Relaxed structures from a DFT study of an N vacancy near the interface of Si3N4 on Si(001)

They can include metastable forms and reference structures, such as a clean host or a free molecule. Learned potentials proposed many of the starting structures, and made any amorphous part.

A periodic cell (H18N71Si163, charge +3), relaxed in r2SCAN:
252
Lattice="11.5491 0 0 0 11.5491 0 0.5542 0.4135 28.1478" pbc="T T T"
N 6.881 3.571 -0.001
Si 6.602 9.006 0.048
H 0.117 6.068 0.132
N 6.636 10.698 0.146
N 4.057 3.98 0.378
N 4.208 0.364 0.554
Si 9.771 0.49 0.782
Si 10.006 4.585 0.914
Si 9.76 8.504 0.952
Si 2.495 3.526 1.075
Si 2.6 0.061 1.204
Si 5.648 3.854 1.169
Si 2.837 7.791 1.306
Si 5.685 11.488 1.394
Si 5.234 7.89 1.532
Si 10.01 2.411 2.214
Si 2.153 5.726 2.322
Si 9.812 6.414 2.348
Si 5.9 5.854 2.485
Si 9.657 10.235 2.482
Si 6.019 1.988 2.566
Si 2.191 9.707 2.552
Si 2.293 1.891 2.677
Si 5.728 9.735 2.916
Si 8.066 2.211 3.712
Si 0.213 6.083 3.683
Si 7.904 6.077 3.737
Si 0.123 9.928 3.749
Si 0.237 2.187 3.781
Si 3.988 5.807 3.873
Si 7.837 9.896 3.936
Si 4.169 1.979 4.035
Si 3.851 9.784 4.207
Si 0.198 4.149 5.115
Si 7.948 4.121 5.112
Si 0.182 7.965 5.132
Si 0.183 0.263 5.191
Si 7.912 0.315 5.215
Si 7.87 7.919 5.219
Si 4.059 3.966 5.3
Si 3.97 7.734 5.308
Si 4.016 0.165 5.484
Si 9.843 4.087 6.516
Si 9.819 7.891 6.539
Si 9.821 0.212 6.59
Si 2.079 4.057 6.565
Si 6.039 4.058 6.554
Si 2.033 7.88 6.602
Si 5.951 7.866 6.586
Si 2.026 0.232 6.683
Si 6.027 0.215 6.668
Si 9.815 2.175 7.916
Si 9.816 5.981 7.933
Si 9.813 9.803 7.944
Si 2.043 2.176 7.986
Si 5.982 2.167 7.973
Si 2.061 5.962 7.956
Si 5.971 5.955 7.954
Si 2.076 9.799 7.971
Si 5.982 9.785 7.963
Si 4.015 2.166 9.287
Si 7.912 2.161 9.313
Si 11.688 2.166 9.344
Si 4.015 5.975 9.28
Si 7.894 5.964 9.31
Si 11.712 5.955 9.334
Si 4.029 9.787 9.295
Si 7.892 9.758 9.334
Si 11.717 9.765 9.346
Si 4.015 0.195 10.587
Si 7.886 0.196 10.608
Si 11.715 0.195 10.625
Si 3.992 4.079 10.666
Si 7.872 4.07 10.709
Si 11.712 4.074 10.735
Si 7.87 7.836 10.732
Si 11.724 7.842 10.743
Si 4.013 7.862 10.69
Si 5.939 0.223 11.927
Si 2.103 0.206 11.954
Si 5.904 4.085 12.034
Si 9.797 11.68 11.974
Si 2.109 4.081 12.087
Si 9.792 4.069 12.088
Si 2.118 7.834 12.114
Si 5.914 7.83 12.092
Si 9.792 7.788 12.109
Si 2.144 2.105 13.348
Si 5.867 2.128 13.312
Si 9.799 2.064 13.284
Si 2.055 9.855 13.325
Si 5.958 9.862 13.276
Si 9.78 9.764 13.356
Si 5.87 5.909 13.544
Si 2.132 5.93 13.585
Si 9.79 5.912 13.585
Si 7.83 2.023 14.544
Si 11.74 2.003 14.609
Si 4.024 10.004 14.579
Si 7.839 9.746 14.683
Si 11.696 9.747 14.721
Si 4.016 2.181 14.811
Si 7.792 5.836 14.91
Si 11.758 5.892 14.975
Si 4.015 5.921 15.101
Si 7.816 11.722 15.94
Si 4.079 8.198 15.973
Si 11.627 11.693 16.022
Si 3.999 0.255 16.131
Si 7.85 3.745 16.095
Si 11.743 3.773 16.113
Si 7.744 7.857 16.121
Si 11.809 7.929 16.239
Si 3.995 3.813 16.575
H 9.59 9.733 17.148
Si 9.668 0.66 17.282
Si 9.803 3.146 17.263
Si 9.71 8.24 17.3
Si 5.877 8.513 17.445
Si 2.31 8.586 17.417
Si 1.986 11.718 17.415
Si 5.992 11.705 17.436
Si 6.153 3.251 17.692
Si 1.833 3.282 17.78
N 6.06 10.111 18.191
N 2.085 10.161 18.264
N 1.629 1.579 18.484
N 6.199 1.583 18.504
N 2.719 7.307 18.551
H 6.35 6.594 18.727
N 5.611 7.288 18.653
N 9.84 4.013 18.839
H 6.824 10.064 18.879
N 6.689 4.361 18.992
N 1.407 4.485 19.024
H 11.57 6.897 19.014
Si 4.152 6.816 19.396
N 11.092 9.814 19.401
Si 9.891 11.076 19.372
Si 1.357 7.096 19.607
Si 9.796 8.637 19.598
Si 8.287 4.05 19.654
Si 11.36 4.199 19.737
N 4.039 5.095 19.73
Si 1.196 10.037 19.783
Si 0.746 1.265 20.026
N 8.712 9.998 20.1
N 10.64 0.762 20.226
Si 6.454 1.733 20.247
Si 5.497 4.45 20.315
H 10.028 1.558 20.375
Si 2.499 4.682 20.486
N 1.52 8.587 20.526
N 7.931 2.571 20.564
N 0.42 2.819 20.601
N 1.569 11.434 20.796
N 5.295 2.884 20.919
H 6.221 8.823 20.883
H 4.03 10.123 20.898
N 1.906 6.225 20.967
N 9.318 7.707 20.997
N 8.483 4.976 21.112
N 4.187 7.512 21.078
N 11.013 5.018 21.258
N 6.002 0.562 21.473
N 6.008 5.579 21.53
Si 2.555 7.738 21.541
Si 8.38 9.175 21.61
H 7.027 5.573 21.656
Si 9.677 6.115 21.694
N 6.635 9.178 21.747
N 4.024 10.374 21.888
Si 11.26 3.417 22.008
Si 8.399 3.496 21.978
N 3.221 1.55 22.239
Si 4.94 1.786 22.183
Si 2.681 11.448 22.177
Si 4.912 6.577 22.251
Si 5.726 10.572 22.284
N 9.834 2.676 22.402
Si 2.489 3.107 22.535
H 11.611 8.795 22.485
H 11.06 11.558 22.782
N 11.347 7.988 23.04
N 0.87 3.012 23.149
N 2.467 8.125 23.114
N 8.991 9.513 23.235
N 9.376 6.385 23.42
N 8.044 3.788 23.683
N 8.256 0.913 23.843
N 5.5 1.991 23.805
N 4.396 6.1 23.784
Si 9.865 8.072 23.836
N 2.154 10.861 23.787
N 10.938 11.508 23.794
Si 9.139 2.379 23.927
N 1.46 5.806 23.929
Si 1.151 7.451 23.91
N 3.274 3.643 23.99
N 6.06 10.806 24.001
Si 9.278 11.064 24.169
Si 2.704 9.279 24.324
Si 6.636 0.86 24.448
H 0.737 5.234 24.363
Si 2.954 5.258 24.521
Si 8.467 5.304 24.467
Si 0.856 11.562 24.744
Si 12.023 2.753 24.773
Si 4.502 2.844 24.926
N 7.148 6.333 24.867
N 4.293 8.852 24.859
Si 5.6 5.69 24.953
N 10.329 2.494 25.076
N 1.444 8.425 25.323
Si 5.587 9.824 25.342
H 4.217 7.973 25.372
N 1.365 1.526 25.474
N 10.139 8.413 25.556
N 5.272 4.185 25.661
N 11.993 4.135 25.781
N 8.865 10.857 25.856
N 9.159 4.864 26.006
N 11.968 10.738 26.128
N 6.653 1.064 26.18
N 3.964 1.835 26.237
Si 10.381 3.733 26.227
N 2.886 5.323 26.287
N 7.014 8.877 26.292
Si 11.708 9.059 26.252
Si 6.835 7.11 26.427
Si 8.864 9.247 26.357
N 5.244 6.553 26.498
N 4.854 10.689 26.59
Si 2.353 1.779 26.888
H 4.024 10.236 26.947
Si 8.07 0.429 27.026
Si 5.093 0.769 26.974
Si 1.472 4.638 27.026
Si 4.481 5.075 26.963
H 10.434 3.312 27.63
Si 8.628 5.103 27.662
N 7.843 6.607 27.672
Si 12.062 11.113 27.803
N 9.114 1.382 27.874
N 2.086 3.258 27.861
H 3.014 8.369 28.02
N 11.648 9.285 28.016
N 2.096 11.954 27.959
H 7.76 3.013 28.088
N 12.019 5.498 28.137
H 8.412 7.339 28.089
N 8.88 9.03 28.066

A periodic cell (H18N71Si163, charge +3), relaxed in r2SCAN:
252
Lattice="11.5491 0 0 0 11.5491 0 0.5542 0.4135 28.1478" pbc="T T T"
N 6.86 3.563 0.011
N 11.447 5.072 0.012
H 0.096 6.057 0.15
Si 6.578 8.986 0.059
N 6.592 10.677 0.143
N 4.034 3.946 0.398
N 4.171 0.322 0.548
Si 9.734 0.479 0.793
Si 9.986 4.572 0.932
Si 9.735 8.498 0.964
Si 2.47 3.503 1.093
Si 2.566 0.038 1.211
Si 5.628 3.834 1.185
Si 2.811 7.77 1.314
Si 5.648 11.466 1.395
Si 5.208 7.871 1.542
Si 9.982 2.395 2.227
Si 2.13 5.706 2.335
Si 9.787 6.403 2.361
Si 5.876 5.837 2.498
Si 9.63 10.224 2.497
Si 5.993 1.964 2.574
Si 2.161 9.685 2.561
Si 2.267 1.866 2.691
Si 5.7 9.717 2.924
Si 8.038 2.192 3.723
Si 0.189 6.067 3.695
Si 7.879 6.062 3.749
Si 0.21 2.167 3.793
Si 0.095 9.911 3.761
Si 3.964 5.79 3.885
Si 7.808 9.88 3.948
Si 4.144 1.959 4.045
Si 3.823 9.767 4.215
Si 0.173 4.131 5.125
Si 7.921 4.104 5.122
Si 0.157 7.948 5.144
Si 0.157 0.245 5.204
Si 7.886 0.298 5.228
Si 7.844 7.903 5.231
Si 4.034 3.948 5.311
Si 3.945 7.718 5.319
Si 3.991 0.146 5.495
Si 9.817 4.069 6.526
Si 9.796 0.194 6.603
Si 2.054 4.04 6.576
Si 6.014 4.041 6.566
Si 2.008 7.864 6.614
Si 5.925 7.85 6.598
Si 9.793 7.875 6.55
Si 2.001 0.216 6.694
Si 6.001 0.198 6.681
Si 9.791 2.158 7.928
Si 9.791 5.963 7.943
Si 2.019 2.16 7.997
Si 5.957 2.15 7.985
Si 2.037 5.945 7.967
Si 5.946 5.939 7.965
Si 2.052 9.783 7.983
Si 5.958 9.768 7.976
Si 9.788 9.785 7.956
Si 7.887 2.144 9.325
Si 3.99 2.15 9.299
Si 7.869 5.947 9.321
Si 11.688 5.939 9.344
Si 3.99 5.959 9.291
Si 7.868 9.741 9.347
Si 4.005 9.771 9.308
Si 11.664 2.15 9.356
Si 11.693 9.748 9.357
Si 3.991 0.179 10.599
Si 7.863 0.18 10.62
Si 11.691 0.179 10.637
Si 3.969 4.063 10.678
Si 7.848 4.055 10.721
Si 11.689 4.058 10.745
Si 3.99 7.846 10.701
Si 7.846 7.82 10.744
Si 11.701 7.825 10.754
Si 5.916 0.207 11.939
Si 2.08 0.191 11.966
Si 5.881 4.071 12.046
Si 9.775 11.664 11.986
Si 2.086 4.066 12.098
Si 9.769 4.054 12.099
Si 2.095 7.819 12.126
Si 5.89 7.815 12.103
Si 9.769 7.772 12.12
Si 9.778 2.049 13.295
Si 5.844 2.113 13.323
Si 2.032 9.84 13.337
Si 5.935 9.847 13.289
Si 2.121 2.09 13.359
Si 9.759 9.748 13.368
Si 2.109 5.915 13.598
Si 5.847 5.895 13.556
Si 9.769 5.897 13.596
Si 7.808 2.007 14.554
Si 11.718 1.991 14.621
Si 4.001 9.99 14.592
Si 7.817 9.729 14.694
Si 11.674 9.734 14.734
Si 3.993 2.167 14.822
Si 7.771 5.822 14.921
Si 11.736 5.88 14.988
Si 3.992 5.907 15.114
Si 7.798 11.706 15.949
Si 4.057 8.185 15.988
Si 11.606 11.68 16.034
Si 3.977 0.242 16.144
Si 7.83 3.73 16.103
Si 11.72 3.761 16.125
Si 7.724 7.842 16.135
Si 11.789 7.916 16.253
Si 3.973 3.798 16.587
H 9.57 9.72 17.16
Si 9.647 0.647 17.294
Si 9.78 3.133 17.276
Si 9.69 8.227 17.313
Si 2.289 8.577 17.433
Si 1.964 11.709 17.429
Si 5.974 11.689 17.444
Si 5.856 8.498 17.458
Si 6.134 3.234 17.697
Si 1.81 3.274 17.793
N 6.04 10.097 18.203
N 2.065 10.153 18.28
N 1.606 1.572 18.497
N 6.187 1.567 18.509
N 2.697 7.304 18.572
H 6.324 6.573 18.731
N 5.591 7.275 18.669
N 9.814 4.001 18.851
H 6.804 10.051 18.891
N 6.664 4.347 18.998
N 1.382 4.48 19.035
H 11.551 6.902 19.039
Si 4.13 6.803 19.41
N 11.074 9.804 19.419
Si 9.871 11.067 19.385
Si 1.339 7.098 19.633
Si 9.776 8.629 19.61
Si 8.261 4.041 19.666
Si 11.335 4.191 19.747
N 4.013 5.083 19.736
Si 1.178 10.032 19.801
Si 0.723 1.259 20.039
N 8.691 9.99 20.109
N 10.617 0.755 20.238
Si 6.431 1.716 20.254
Si 5.465 4.422 20.314
H 10.004 1.55 20.39
Si 2.472 4.677 20.497
N 7.901 2.566 20.581
N 11.947 2.813 20.614
N 1.51 8.587 20.552
N 1.546 11.431 20.811
N 5.256 2.855 20.909
H 6.195 8.804 20.899
H 4.022 10.194 20.88
N 1.89 6.222 20.988
N 9.297 7.7 21.009
N 8.459 4.972 21.123
N 4.176 7.486 21.102
N 10.99 5.014 21.266
N 5.981 0.546 21.479
N 5.979 5.519 21.555
Si 2.545 7.736 21.565
Si 8.357 9.167 21.62
H 7.003 5.525 21.665
Si 9.654 6.11 21.704
N 6.613 9.165 21.758
N 3.999 10.375 21.886
Si 11.239 3.416 22.02
Si 8.376 3.491 21.991
Si 4.913 1.768 22.185
Si 2.655 11.442 22.193
N 3.192 1.545 22.254
Si 4.894 6.531 22.259
Si 5.705 10.559 22.297
N 9.814 2.674 22.413
Si 2.467 3.106 22.544
H 11.595 8.786 22.497
H 11.033 11.556 22.789
N 11.331 7.98 23.053
N 2.455 8.117 23.142
N 0.849 3.018 23.163
N 8.971 9.507 23.242
N 9.357 6.379 23.431
N 8.024 3.785 23.696
N 5.475 1.976 23.807
N 4.391 6.117 23.823
Si 9.845 8.067 23.846
N 2.122 10.86 23.802
N 10.909 11.506 23.801
N 8.238 0.915 23.855
Si 9.12 2.377 23.939
Si 1.131 7.449 23.932
N 3.262 3.647 23.992
N 1.446 5.805 23.958
N 6.071 10.797 24.005
Si 9.251 11.06 24.177
Si 2.674 9.286 24.348
H 0.722 5.232 24.39
Si 6.617 0.852 24.452
Si 2.938 5.252 24.549
Si 8.451 5.301 24.482
H 4.358 7.877 24.595
Si 12.001 2.753 24.785
N 4.282 8.864 24.8
Si 0.822 11.56 24.756
Si 4.477 2.827 24.931
N 7.133 6.329 24.884
Si 5.596 5.664 24.993
N 10.308 2.492 25.087
N 1.412 8.433 25.338
Si 5.571 9.801 25.332
N 1.337 1.522 25.484
N 10.112 8.406 25.566
N 5.255 4.156 25.676
N 11.973 4.131 25.8
N 8.834 10.849 25.863
N 9.14 4.857 26.021
N 11.925 10.74 26.139
N 6.614 1.045 26.185
N 3.931 1.823 26.242
Si 10.361 3.725 26.244
N 2.873 5.3 26.309
N 6.992 8.862 26.302
Si 11.675 9.06 26.264
Si 8.836 9.241 26.365
N 5.248 6.508 26.539
Si 6.818 7.096 26.454
N 4.783 10.669 26.541
Si 2.323 1.768 26.9
Si 8.031 0.415 27.032
Si 5.049 0.738 26.966
Si 1.453 4.626 27.046
Si 4.466 5.046 26.987
H 4.02 10.164 26.972
H 10.409 3.291 27.643
Si 8.61 5.093 27.68
N 7.838 6.602 27.695
Si 12.026 11.109 27.815
N 9.07 1.366 27.89
N 2.058 3.242 27.879
H 2.99 8.346 28.026
N 11.621 9.282 28.028
N 2.059 11.944 27.969
H 7.734 3.003 28.09
H 8.419 7.332 28.097
N 8.858 9.028 28.076

A periodic cell (H18N71Si163, charge +3), relaxed in r2SCAN:
252
Lattice="11.5491 0 0 0 11.5491 0 0.5542 0.4135 28.1478" pbc="T T T"
Si 6.555 8.958 0.039
N 6.86 3.543 0.05
N 11.409 5.002 0.058
N 6.546 10.649 0.111
H 0.15 5.953 0.256
N 4.024 3.945 0.437
N 4.155 0.223 0.553
Si 9.726 0.442 0.814
Si 9.929 4.573 0.975
Si 9.719 8.477 0.952
Si 2.477 3.46 1.119
Si 5.62 3.814 1.212
Si 2.54 11.534 1.202
Si 2.805 7.735 1.321
Si 5.643 11.427 1.406
Si 5.202 7.846 1.544
Si 9.958 2.377 2.234
Si 2.124 5.676 2.35
Si 9.782 6.407 2.381
Si 5.874 5.821 2.511
Si 9.635 10.192 2.498
Si 5.978 1.932 2.58
Si 2.145 9.648 2.562
Si 2.254 1.814 2.692
Si 5.71 9.685 2.93
Si 8.023 2.17 3.729
Si 0.189 6.061 3.707
Si 0.199 2.156 3.791
Si 7.875 6.057 3.763
Si 0.094 9.892 3.773
Si 3.963 5.777 3.895
Si 7.814 9.863 3.955
Si 4.132 1.935 4.05
Si 3.824 9.756 4.208
Si 0.18 4.118 5.125
Si 7.927 4.09 5.122
Si 0.16 0.234 5.204
Si 7.89 0.281 5.234
Si 0.165 7.936 5.157
Si 7.852 7.893 5.244
Si 4.04 3.93 5.311
Si 3.949 7.71 5.32
Si 3.996 0.127 5.5
Si 9.825 4.065 6.524
Si 9.804 0.19 6.606
Si 2.062 4.04 6.575
Si 6.02 4.037 6.564
Si 2.02 7.865 6.621
Si 5.93 7.851 6.602
Si 9.803 7.871 6.559
Si 2.007 0.213 6.695
Si 6.008 0.192 6.686
Si 9.81 2.156 7.926
Si 9.81 5.958 7.944
Si 5.976 2.149 7.984
Si 2.039 2.16 7.995
Si 2.059 5.944 7.968
Si 5.965 5.937 7.964
Si 2.071 9.784 7.987
Si 5.974 9.766 7.982
Si 9.807 9.783 7.959
Si 4.011 2.162 9.298
Si 7.908 2.155 9.321
Si 11.709 5.947 9.342
Si 4.012 5.968 9.292
Si 7.889 5.956 9.318
Si 7.888 9.748 9.348
Si 4.023 9.781 9.313
Si 11.685 2.16 9.353
Si 11.713 9.755 9.359
Si 4.023 0.194 10.599
Si 7.897 0.19 10.614
Si 11.726 0.189 10.629
Si 4.001 4.074 10.679
Si 7.88 4.065 10.717
Si 11.722 4.068 10.742
Si 7.878 7.828 10.744
Si 4.02 7.855 10.703
Si 11.734 7.833 10.753
Si 5.952 0.23 11.932
Si 2.11 0.214 11.962
Si 5.917 4.089 12.043
Si 9.81 11.687 11.976
Si 2.117 4.087 12.096
Si 9.802 4.077 12.094
Si 2.127 7.833 12.127
Si 5.924 7.83 12.104
Si 9.803 7.789 12.119
Si 5.893 2.133 13.319
Si 9.826 2.071 13.284
Si 2.077 9.862 13.326
Si 5.984 9.87 13.276
Si 2.157 2.114 13.353
Si 9.809 9.773 13.353
Si 2.151 5.933 13.602
Si 5.892 5.91 13.558
Si 9.814 5.918 13.596
Si 7.863 2.033 14.546
Si 11.756 2.04 14.623
Si 4.05 10.021 14.577
Si 7.869 9.756 14.678
Si 11.721 9.776 14.722
Si 4.034 2.205 14.803
Si 7.819 5.841 14.923
Si 11.779 5.912 14.994
Si 4.04 5.921 15.116
Si 7.864 11.73 15.937
Si 4.132 8.209 15.962
Si 11.649 11.726 16.022
Si 4.026 0.282 16.119
Si 7.906 3.746 16.103
Si 11.764 3.802 16.146
Si 7.795 7.872 16.119
Si 11.846 7.965 16.238
Si 4.025 3.813 16.59
H 9.617 9.777 17.141
Si 9.703 0.678 17.304
Si 9.84 3.152 17.318
Si 9.751 8.287 17.307
Si 5.932 8.536 17.44
Si 2.367 8.642 17.393
Si 6.027 11.709 17.418
Si 2.009 11.774 17.414
Si 6.198 3.216 17.661
Si 1.867 3.312 17.803
N 6.083 10.131 18.175
N 2.117 10.214 18.238
N 1.651 1.619 18.504
N 6.253 1.553 18.493
N 2.779 7.4 18.548
H 6.412 6.648 18.746
N 5.696 7.368 18.695
N 9.867 3.953 18.927
H 11.608 7.097 18.929
H 6.781 10.082 18.929
N 6.699 4.305 18.968
N 1.441 4.5 19.045
N 4.099 5.109 19.417
Si 4.222 6.841 19.37
N 11.139 9.856 19.424
Si 9.944 11.127 19.412
Si 1.382 7.249 19.568
Si 9.832 8.679 19.611
Si 8.274 4.028 19.702
Si 11.414 4.216 19.819
Si 1.248 10.095 19.763
Si 0.813 1.331 20.076
N 8.765 10.047 20.124
Si 5.421 4.311 20.206
N 10.697 0.828 20.259
Si 6.368 1.691 20.259
H 10.082 1.62 20.415
Si 2.634 4.89 20.414
N 1.629 8.689 20.55
N 7.797 2.602 20.669
N 0.541 2.871 20.724
N 5.041 2.731 20.77
H 4.042 10.081 20.824
N 1.623 11.472 20.785
N 1.801 6.304 20.889
N 9.323 7.726 20.989
N 8.439 5.021 21.108
N 4.223 7.258 21.132
H 6.135 8.605 21.058
N 11.003 5.031 21.324
N 5.912 0.54 21.509
Si 2.625 7.733 21.53
H 6.604 5.804 21.589
Si 8.366 9.178 21.59
N 5.849 5.129 21.663
Si 9.639 6.121 21.703
N 6.643 9.19 21.722
N 4.005 10.24 21.832
Si 8.296 3.582 22.03
Si 11.276 3.449 22.086
Si 4.343 5.779 22.131
Si 4.843 1.781 22.206
Si 2.665 11.275 22.179
Si 5.697 10.521 22.268
N 9.789 2.786 22.455
H 11.608 8.692 22.457
N 3.166 1.349 22.55
H 10.976 11.596 22.746
N 11.308 7.921 23.043
N 2.431 7.97 23.137
N 8.969 9.501 23.23
N 0.726 2.901 23.336
N 9.298 6.386 23.434
Si 2.279 2.313 23.613
N 7.963 3.791 23.744
N 2.073 10.675 23.748
N 8.209 0.886 23.801
N 5.504 2.029 23.812
Si 9.82 8.052 23.831
N 10.881 11.502 23.759
Si 9.041 2.377 23.932
N 4.226 5.915 23.863
Si 1.091 7.337 23.915
N 1.333 5.678 24.041
N 6.025 10.785 23.984
H 4.469 7.884 24.233
Si 9.218 11.039 24.15
N 3.215 3.486 24.288
Si 2.671 9.128 24.342
Si 6.595 0.825 24.414
H 0.579 5.152 24.469
Si 8.376 5.322 24.49
Si 2.836 5.138 24.646
N 4.311 8.767 24.708
Si 0.799 11.41 24.662
Si 11.757 2.618 24.913
N 7.041 6.327 24.883
Si 5.495 5.666 24.989
Si 4.608 2.815 25.068
N 1.483 1.472 25.233
N 10.114 2.378 25.225
N 1.385 8.349 25.33
Si 5.552 9.743 25.282
N 10.098 8.386 25.554
N 5.297 4.17 25.79
N 8.83 10.827 25.842
N 11.862 3.946 25.953
N 9.085 4.889 26.032
N 11.915 10.719 26.105
N 6.605 0.986 26.16
Si 11.659 9.019 26.243
N 3.993 1.733 26.273
Si 10.203 3.682 26.334
N 6.978 8.846 26.284
Si 8.818 9.216 26.348
N 2.797 5.269 26.397
Si 6.744 7.086 26.444
N 5.157 6.541 26.543
N 4.736 10.567 26.503
Si 2.396 1.715 26.896
Si 5.077 0.607 26.985
Si 4.426 5.072 27.037
H 4.052 10.023 27.012
Si 8.024 11.926 27.018
Si 1.404 4.534 27.116
H 10.133 3.261 27.727
Si 8.562 5.114 27.703
N 7.752 6.598 27.703
Si 12.006 11.07 27.796
N 9.047 1.299 27.921
N 2.078 3.151 27.889
N 2.05 11.892 27.921
H 2.974 8.318 28.037
N 11.6 9.265 28.002
H 7.742 2.987 28.135
H 8.343 7.331 28.089
N 8.84 9.009 28.062
